Relaxed crystal structures

TbH2 (Fm-3m), relaxed in r2SCAN:
{"group": "Fm-3m", "cell": {"a": 5.221}, "sites": [["Tb", "4a", 0, 0, 0], ["H", "8c", 0.25, 0.25, 0.25]]}

PaH2 (Fm-3m), relaxed in r2SCAN:
{"group": "Fm-3m", "cell": {"a": 5.337}, "sites": [["Pa", "4a", 0, 0, 0], ["H", "8c", 0.25, 0.25, 0.25]]}

PaH2 (Fm-3m), no spin, relaxed in r2SCAN:
{"group": "Fm-3m", "cell": {"a": 5.269}, "sites": [["Pa", "4a", 0, 0, 0], ["H", "8c", 0.25, 0.25, 0.25]]}
